Relaxed structures: amorphous As8Ge5Se87

A learned potential made each cell by melting and quenching, and DFT then relaxed it at 0 K.

A cell of the glass, with its volume free (As8Ge5Se87), relaxed in r2SCAN+rVV10:
100
Lattice="14.5667 0 0 0 14.5667 0 0 0 14.5667" pbc="T T T"
Se 4.832 7.303 0.046
Se 9.47 10.389 0.106
Se 7.716 0.229 0.584
Se 8.538 7.272 0.576
Se 13.145 9.915 0.569
Se 3.545 4.171 0.715
Ge 4.221 9.473 0.76
As 7.567 5.035 0.875
Se 6.1 10.933 0.88
Se 9.646 3.816 1.062
Se 12.642 1.565 1.341
Se 12.707 6.22 1.28
Se 5.212 2.665 1.404
Se 13.907 12.006 1.43
Se 0.513 6.378 1.553
Se 3.931 6.112 1.968
Se 0.165 2.293 2.24
Se 10.178 10.902 2.193
Se 10.274 13.298 2.45
Se 3.837 1.209 2.581
Se 3.179 9.118 2.872
Se 9.397 2.545 3.019
Ge 5.793 11.379 3.2
Se 6.558 13.631 3.446
Se 3.453 11.322 3.645
Se 13.138 11.993 3.656
Se 10.102 6.317 4.027
Se 6.904 9.48 4.085
Se 1.478 13.889 4.114
Se 13.099 8.608 4.154
As 8.716 12.928 4.24
Se 0.118 1.224 4.341
Ge 10.481 4.043 4.629
Se 14.563 10.46 4.663
Se 3.865 2.08 4.836
Se 14.342 5.205 4.767
Se 7.89 6.28 4.904
As 3.568 14.345 5.35
Se 11.357 0.405 5.539
Se 9.037 0.353 5.6
Se 12.706 3.721 5.552
Se 13.622 7.164 5.895
Se 9.878 10.596 6.079
Se 2.799 5.524 6.342
Ge 7.52 10.149 6.279
Se 9.223 3.504 6.618
Se 3.906 9.098 6.587
Se 5.199 5.73 6.701
Se 6.41 12.16 6.961
Se 8.469 5.69 7.093
Se 10.802 8.732 7.186
Se 11.974 13.326 7.196
Se 2.356 12.169 7.529
Se 14.093 14.264 7.609
Se 2.829 14.478 7.637
Ge 4.466 11.067 7.775
Se 6.268 1.75 7.855
Se 7.398 8.502 7.997
As 5.095 7.712 8.146
Se 1.913 6.396 8.315
Se 4.22 2.835 8.444
Se 13.717 1.844 8.524
Se 13.402 10.651 8.779
Se 9.602 12.003 9.307
Se 12.606 7.215 9.353
As 11.446 9.397 9.406
Se 7.093 1.113 9.918
Se 1.854 4.805 10.064
Se 4.938 10.606 10.06
Se 14.088 4.416 10.284
Se 2.59 10.255 10.322
Se 5.104 14.412 10.378
Se 3.755 1.728 10.531
Se 10.627 13.731 10.587
Se 11.106 6.076 10.73
As 14.413 2.071 10.825
Se 14.223 10.416 11.005
Se 8.741 10.652 11.04
Se 2.414 8.131 11.269
Se 1.587 13.721 11.477
Se 12.31 1.689 12.043
Se 6.466 7.663 11.979
Se 7.391 12.369 12.036
Se 14.131 12.51 12.032
Se 5.756 5.273 12.1
As 9.555 13.242 12.74
Se 8.635 7.434 12.814
Se 12.043 6.573 12.884
Se 7.547 4.257 13.118
Se 9.009 0.968 13.331
Se 1.399 8.897 13.324
Se 5.988 0.082 13.429
Se 2.217 0.117 13.537
Se 11.625 10.366 13.467
Se 2.812 10.676 13.826
Se 12.95 0.355 13.904
Se 0.178 3.809 13.852
Se 1.122 5.957 13.91
As 12.423 4.518 14.103
Se 4.102 13.513 14.345

A cell of the glass, with its volume free (As8Ge5Se87), relaxed in r2SCAN+rVV10:
100
Lattice="14.4851 0 0 0 14.4851 0 0 0 14.4851" pbc="T T T"
Se 11.586 4.87 0.255
Se 10.836 7.14 0.519
Se 0.727 12.676 0.594
Se 8.385 4.465 0.667
Se 7.274 13.361 0.742
Se 2.93 3.565 0.942
Se 11.27 14.044 0.865
Se 4.462 0.385 1.159
Se 9.524 1.092 1.32
Se 6.776 2.902 1.305
Se 2.321 1.326 1.434
Se 6.247 7.57 1.469
Se 0.309 8.61 1.486
As 4.185 8.822 1.651
Se 12.865 10.032 1.722
Se 7.843 9.253 1.813
Se 2.961 6.77 1.958
Se 0.095 4.969 2.552
Se 12.577 14.024 2.818
As 12.22 4.826 2.887
Se 5.59 4.103 2.976
Se 7.048 12.805 3.073
Se 13.672 1.611 3.159
Se 8.806 6.042 3.44
As 0.013 7.24 3.449
Se 12.072 7.122 3.566
Se 7.164 0.376 4.115
Se 7.825 9.627 4.117
Se 9.58 0.15 4.269
Se 3.205 6.395 4.391
Se 7.369 4.464 4.49
Se 1.114 10.833 4.534
Se 1.31 13.182 4.622
Se 10.178 2.397 4.765
As 4.316 1.192 4.993
Se 2.191 2.35 4.973
Se 5.096 7.45 5.054
Se 8.949 7.709 5.107
Ge 12.473 1.984 5.214
Se 4.609 9.837 5.294
Se 13.367 4.09 5.847
Se 10.389 11.036 5.954
Se 2.5 10.027 6.271
Se 5.585 2.676 6.421
Se 12.617 14.402 6.421
Se 7.025 12.292 6.564
Se 0.414 13.961 6.657
Se 4.039 14.037 6.799
Se 8.423 10.567 7.209
Se 1.961 2.687 7.279
Se 13.505 9.755 7.283
Se 2.792 4.821 7.633
Se 11.984 11.529 7.584
Se 0.899 6.28 7.772
Se 11.042 6.361 7.773
Se 6.533 7.405 7.847
Ge 5.713 0.828 7.911
Se 7.774 14.105 7.926
Ge 12.38 4.394 8.013
Se 7.961 4.184 8.266
Se 11.335 2.335 8.532
Se 4.342 7.487 8.934
Se 4.951 10.996 9.133
Se 13.38 8.498 9.213
Ge 9.277 5.836 9.301
Se 14.236 5.062 9.424
Se 8.094 7.897 9.519
As 9.289 2.749 9.774
Se 2.238 13.542 9.884
Se 5.915 1.55 10.191
Se 5.242 3.792 10.274
Se 0.559 9.768 10.417
Se 9.426 11.391 10.416
Se 4.486 12.863 10.394
Se 4.698 9.06 10.571
Se 13.728 2.568 10.984
Se 9.926 4.576 11.223
Se 3.204 3.615 11.487
Se 10.931 8.212 11.505
Se 13.574 13.308 11.6
Se 11.179 10.525 11.762
Se 1.554 6.536 11.937
Se 7.952 12.366 11.883
As 1.338 14.115 12.048
Se 10.284 0.487 12.116
Ge 12.599 0.906 12.258
Se 0.427 8.54 12.379
Se 3.808 6.86 12.887
Se 6.817 10.523 12.935
As 0.227 3.354 13.072
Se 9.435 7.44 13.167
Se 2.144 12.201 13.301
Se 4.577 0.949 13.367
Se 9.427 2.239 13.63
As 4.534 3.369 13.582
Se 13.632 5.489 13.583
Se 3.607 8.994 13.784
Se 5.559 12.041 14.194
Se 13.312 1.819 14.344
Se 13.286 11.413 14.39

A cell of the glass, with its volume free (As8Ge5Se87), relaxed in r2SCAN+rVV10:
100
Lattice="14.5107 0 0 0 14.5107 0 0 0 14.5107" pbc="T T T"
Se 5.875 3.242 0.026
Se 11.414 7.761 0.037
Se 6.195 5.609 0.16
Se 0.748 6.492 0.266
Se 8.04 2.563 0.474
Se 10.599 12.169 0.781
Se 13.23 0.606 1.106
Se 2.282 10.816 1.074
Ge 12.883 12.783 1.086
As 4.19 6.454 1.172
Se 2.251 13.289 1.257
Se 4.357 10.165 1.839
Se 11.381 4.576 1.948
Se 12.528 6.711 1.85
Se 3.316 4.34 1.982
Se 5.798 14.134 1.957
Se 1.115 5.043 2.236
Se 7.396 8.93 2.175
As 10.403 10.249 2.185
Se 8.789 6.861 2.425
Se 12.724 9.917 2.817
Se 3.658 13.674 3.005
Se 9.999 0.95 3.157
Se 6.456 1.486 3.191
Se 13.464 12.098 3.261
Se 12.645 3.65 3.646
Se 2.893 7.561 4.096
Se 4.11 9.537 4.141
Se 9.466 11.396 4.075
Se 0.662 8.456 4.154
Se 7.525 9.936 4.223
Se 10.02 7.376 4.291
Se 5.736 5.637 4.431
As 8.12 0.331 4.524
Se 1.689 2.636 4.632
Se 11.453 0.457 4.906
Se 13.967 6.854 5.332
Se 1.967 12.03 5.708
Se 4.956 3.878 5.788
Se 11.72 4.12 5.761
Se 8.929 6.027 5.913
Se 2.668 4.286 6.034
Se 0.482 1.282 6.124
Se 8.366 2.157 6.109
Se 6.794 6.979 6.065
Se 4.293 0.602 6.239
Se 13.011 10.602 6.261
As 10.709 2.019 6.591
Ge 2.133 14.178 6.765
Se 0.658 10.814 7.208
Se 9.704 12.62 7.188
Se 3.731 8.859 7.283
Se 13.753 7.304 7.649
Se 6.961 10.871 7.642
Ge 11.8 11.784 7.926
Se 10.276 8.901 7.998
Se 5.577 14.178 7.98
Se 4.039 6.719 8.227
Se 13.059 13.715 8.493
Se 0.474 5.528 8.569
Se 8.035 8.911 8.582
Se 4.923 10.363 8.661
Se 9.866 5.877 9.085
Se 1.983 13.899 9.107
Se 9.197 13.758 9.238
Se 3.777 2.872 9.348
Se 8.778 3.821 9.25
Ge 4.029 0.521 9.598
Se 11.333 10.232 9.682
Se 6.746 5.01 9.811
Se 2.255 6.5 9.75
Ge 11.379 14.291 10.065
Se 11.493 2.057 10.669
Se 0.586 2.172 10.715
Se 0.364 10.541 10.797
Se 5.328 3.641 10.972
Se 6.072 12.621 10.954
Se 2.665 11.089 11.093
Se 12.69 6.649 11.212
Se 10.322 6.508 11.329
Se 5.112 8.206 11.596
Se 7.917 0.841 11.785
Se 4.397 14.23 11.78
Se 11.802 12.753 11.89
As 0.637 4.262 12.024
As 14.228 12.602 11.966
Se 8.27 10.276 12.264
Se 1.898 1.126 12.391
As 12.87 1.531 12.643
Se 9.043 2.619 12.826
Se 12.885 8.366 12.814
Se 3.589 9.702 12.753
Se 6.962 8.445 12.982
As 6.903 12.064 13.125
Se 2.541 3.358 13.228
Se 8.768 13.639 13.217
Se 13.287 3.723 13.465
Se 2.792 6.247 13.65
Se 14.148 11.42 14.08
Se 11.232 1.288 14.468

A cell of the glass, with its volume free (As8Ge5Se87), relaxed in r2SCAN+rVV10:
100
Lattice="14.653 0 0 0 14.653 0 0 0 14.653" pbc="T T T"
Se 6.121 4.64 0.166
Se 12.416 12.443 0.306
Se 6.52 10.435 0.391
Se 2.284 1.538 0.509
Se 11.129 0.897 0.667
Se 8.97 1.815 0.721
Se 10.136 9.737 0.899
Se 0.627 14.55 0.906
Se 7.318 6.496 0.974
Se 4.348 11.055 1.044
As 10.368 13.328 1.202
Se 1.009 6.561 1.313
Se 4.185 4.614 1.488
As 12.373 10.374 1.562
Se 13.472 6.969 2.205
Se 9.997 7.961 2.432
Se 5.584 14.013 2.49
As 2.878 1.441 2.847
Se 13.945 2.429 2.921
Se 4.763 2.921 3.052
Se 4.529 11.928 3.197
Se 5.153 8.086 3.512
Se 3.039 9.052 3.498
Se 1.373 3.197 3.633
Se 7.812 11.041 3.611
Se 10.265 3.368 3.96
Se 1.212 12.332 4.07
Ge 9.336 9.378 4.246
Se 12.393 13.786 4.235
Se 13.778 6.207 4.387
Se 6.448 0.015 4.526
Se 8.854 14.448 4.452
Se 9.126 5.309 4.569
Se 12.982 1.304 4.79
As 6.227 9.769 4.955
Se 11.394 10.249 5.075
Se 14.557 8.184 5.444
Se 9.294 1.799 5.527
As 13.88 12.265 5.476
Se 2.213 8.079 5.576
Se 7.981 8.288 5.834
Se 3.519 0.543 5.966
Ge 2.155 13.254 6.023
Se 10.349 5.889 6.531
Se 10.403 11.713 6.634
Se 2.965 4.86 6.76
Se 3.573 11.527 6.831
Se 0.9 3.915 6.907
Se 6.257 5.187 6.953
Se 0.159 13.611 7.246
Se 6.938 12.818 7.427
As 11.889 2.929 7.616
Se 4.974 8.659 7.764
Se 4.804 3.646 7.85
Se 9.8 4.136 7.965
Se 11.11 0.697 8.057
Se 3.915 0.247 8.286
Se 6.345 6.987 8.532
Se 14.335 5.088 8.649
Se 10.206 10.434 8.588
As 4.802 12.635 8.554
Se 2.788 8.091 8.755
Se 8.224 13.051 9.359
Se 13.152 3.333 9.647
Se 11.981 11.211 9.917
Se 12.479 0.215 9.999
Se 7.34 0.58 9.954
Se 0.17 8.752 10.3
Se 1.57 1.166 10.361
Se 3.381 6.558 10.391
Se 2.193 3.4 10.674
Se 2.386 12.565 10.876
Se 6.732 5.104 11.028
Se 11.267 13.181 11.04
Se 9.051 5.306 11.078
Se 8.916 1.411 11.449
Se 12.897 7.908 11.41
Se 5.176 9.888 11.477
Se 3.839 14.276 11.496
Se 5.927 2.929 11.837
Ge 3.505 8.275 12.037
Se 6.979 8.482 12.052
Se 1.383 9.345 12.226
Se 0.196 0.634 12.264
As 0.463 12.877 12.324
Se 3.763 3.62 12.447
Se 12.439 9.834 12.648
Se 9.871 6.732 12.803
Se 5.422 13.012 12.84
Se 11.991 3.892 13.277
Ge 8.189 0.47 13.561
Se 5.83 0.428 13.883
Se 0.594 5.672 13.851
Se 8.987 12.915 13.873
Se 14.077 3.675 14.303
Se 3.896 7.601 14.278
Ge 6.202 8.189 14.322
Se 10.471 5.232 14.512
Se 1.516 12.66 14.517
Se 13.696 9.223 14.61

A cell of the glass, with its volume free (As8Ge5Se87), relaxed in r2SCAN+rVV10:
100
Lattice="14.5221 0 0 0 14.5221 0 0 0 14.5221" pbc="T T T"
Se 14.013 4.772 0.594
Se 9.466 1.204 0.834
Se 11.709 4.155 0.881
Se 8.508 6.966 1.033
Se 1.791 8.462 0.98
Se 8.29 4.549 1.168
Se 10.979 10.086 1.165
Se 0.049 11.412 1.248
Se 12.864 0.213 1.275
Se 3.278 2.424 1.304
Se 13.254 9.459 1.334
As 7.113 1.479 1.358
Se 2.08 6.21 1.414
Se 7.71 10.224 1.405
Se 0.719 0.211 1.454
Se 4.475 5.842 1.641
As 5.289 10.122 1.555
Se 6.538 13.72 1.93
Ge 12.457 2.381 2.268
Se 4.178 3.955 2.965
Se 1.382 11.211 3.236
Se 0.002 3.031 3.293
Se 8.648 7.526 3.291
Se 4.72 8.705 3.44
Se 8.439 4.255 3.478
Se 8.144 13.324 3.589
Se 10.781 1.903 3.898
As 14.105 5.353 3.988
Se 11.663 12.3 4.028
Se 7.034 6.048 4.142
Se 2.95 14.226 4.169
Se 11.726 5.513 4.254
Se 10.266 10.473 4.497
Se 4.308 10.535 4.84
Se 1.055 12.834 4.851
As 12.02 8.94 5.198
As 6.488 13.165 5.337
Se 2.757 1.672 5.388
Se 6.263 2.291 5.399
As 11.596 3.512 5.571
Se 1.761 8.019 5.584
Se 6.375 10.848 5.933
Se 0.212 4.837 6.259
Se 12.192 12.487 6.312
Se 13.383 10.455 6.508
Se 9.477 0.335 6.56
Se 9.498 4.23 6.586
Se 3.645 7.098 6.557
Se 10.501 7.776 6.748
Ge 8.156 2.282 6.845
Se 0.001 7.088 6.864
As 4.606 1.501 7.017
Se 7.863 13.367 7.35
Se 12.323 1.439 7.892
Se 3.863 3.628 7.924
Se 6.88 6.152 7.992
Se 4.007 8.884 8.103
Se 10.565 9.033 8.714
Se 14.218 2.322 8.914
Ge 5.928 4.184 9.011
Se 7.292 2.238 9.074
Se 11.976 13.997 9.173
Ge 5.767 7.817 9.285
Se 2.651 13.702 9.264
Se 5.65 11.427 9.428
Se 7.278 9.672 9.633
Se 13.339 4.429 9.75
Se 0.731 12.476 9.796
Se 0.787 5.632 9.982
Se 11.717 7.669 10.248
Se 1.019 10.111 10.156
Se 9.919 14.133 10.301
Se 9.609 4.457 10.447
Se 2.365 2.618 10.708
Se 3.525 0.6 10.994
Se 4.549 6.688 11.042
Se 12.202 11.407 11.136
Se 5.826 4.75 11.323
Se 9.935 6.624 11.358
Se 5.638 12.602 11.433
Se 10.082 10.916 12.026
Se 0.076 9.441 12.175
As 1.377 5.24 12.344
Se 9.69 3.172 12.38
Ge 11.023 14.481 12.374
Se 11.839 2.163 12.454
Se 0.822 2.89 12.546
Se 3.678 11.508 12.499
Se 6.464 9.135 12.742
Se 12.921 13.034 12.684
Se 13.808 6.087 13.154
Se 2.21 8.845 13.192
Se 10.504 9.193 13.567
Se 6.147 1.126 13.717
Se 7.154 11.134 13.832
Se 1.817 0.162 13.888
Se 4.566 2.876 13.965
Se 9.416 13.779 14.015
Se 4.984 8.359 14.441
Se 3.294 12.766 14.353

A cell of the glass, with its volume free (As8Ge5Se87), relaxed in r2SCAN+rVV10:
100
Lattice="14.6567 0 0 0 14.6567 0 0 0 14.6567" pbc="T T T"
Se 4.33 4.005 0.301
Se 8.051 5.311 0.721
Se 3.144 12.146 0.816
Se 6.698 7.27 1.116
Se 9.808 2.601 1.394
Se 12.049 3.35 1.432
Se 0.062 5.086 1.423
Se 9.734 12.289 1.471
Se 7.443 12.819 1.541
As 6.167 3.187 1.602
Se 13.469 11.833 1.885
Se 13.216 1.455 2.108
Se 0.396 10.072 2.082
Se 11.629 6.726 2.204
Ge 3.649 4.99 2.356
Se 2.548 1.632 2.482
Se 3.124 7.277 2.49
Se 4.813 1.018 2.678
Se 2.34 11.147 2.818
Se 14.089 6.554 3.118
Se 6.527 11.295 3.073
Se 10.764 13.638 3.107
Se 11.004 8.721 3.199
Se 5.71 4.533 3.533
Se 9.088 2.809 3.652
Se 2.142 3.669 3.666
Se 8.675 5.019 4.317
Se 1.03 13.918 4.34
Se 12.755 1.414 4.445
Se 1.881 6.667 4.392
Se 13.005 11.172 4.849
As 5.618 1.109 5.09
Se 7.068 12.311 5.122
Se 10.968 12.338 5.067
Se 0.274 1.251 5.342
Ge 10.617 7.997 5.448
Se 5.231 8.851 5.538
Se 10.538 5.636 5.693
Se 5.154 13.5 5.757
Se 0.079 12.394 5.882
Se 14.132 7.726 6.013
Se 3.699 1.746 6.314
Se 8.925 0.435 6.43
Se 8.87 9.293 6.436
As 7.124 7.633 6.463
As 1.287 9.209 6.68
Se 13.184 3.526 7.059
As 4.195 4.028 7.051
Se 12.197 8.369 7.224
Se 12.187 1.536 7.696
Se 9.841 2.132 7.754
Se 7.425 4.238 7.807
Ge 4.432 8.88 7.777
Se 8.552 13.276 7.91
Se 2.524 7.554 8.006
Se 2.004 3.983 8.121
Se 2.455 13.735 8.169
Se 0.173 10.276 8.538
Se 6.355 7.937 8.752
Se 4.26 11.008 8.835
Se 0.669 0.34 9.002
Se 5.491 3.501 8.987
Ge 1.979 11.65 9.183
Se 6.773 14.025 9.202
Se 13.689 4.033 9.384
Se 8.51 5.617 9.389
Se 14.47 6.217 9.404
Se 10.663 4.686 9.469
Se 2.567 3.176 10.27
Se 12.812 7.688 10.266
Se 11.806 14.053 10.469
Se 8.07 0.073 11.078
Se 9.297 11.482 11.166
Ge 0.733 14.316 11.275
Se 10.842 3.375 11.479
Se 1.302 12.012 11.456
Se 3.454 8.397 11.584
Se 2.42 4.913 11.813
Se 4.381 6.256 11.821
Se 9.997 9.328 11.83
Se 13.26 0.585 11.86
Se 14.006 8.562 12.041
Se 5.494 2.262 12.126
Se 7.735 3.01 12.332
As 10.738 13.019 12.416
Se 12.515 4.566 12.553
Se 3.871 13.863 12.744
Se 2.086 0.785 12.906
Se 7.67 5.236 13.015
Se 12.417 11.404 12.987
Se 7.224 13.65 12.954
Se 11.118 6.353 13.299
As 5.528 0.573 13.811
Se 7.125 8.465 13.849
Se 2.847 8.946 13.782
Se 0.103 6.468 14.137
Se 9.403 9.264 14.084
As 12.801 7.832 14.161
Se 13.721 12.768 14.398
Se 4.514 10.442 14.651
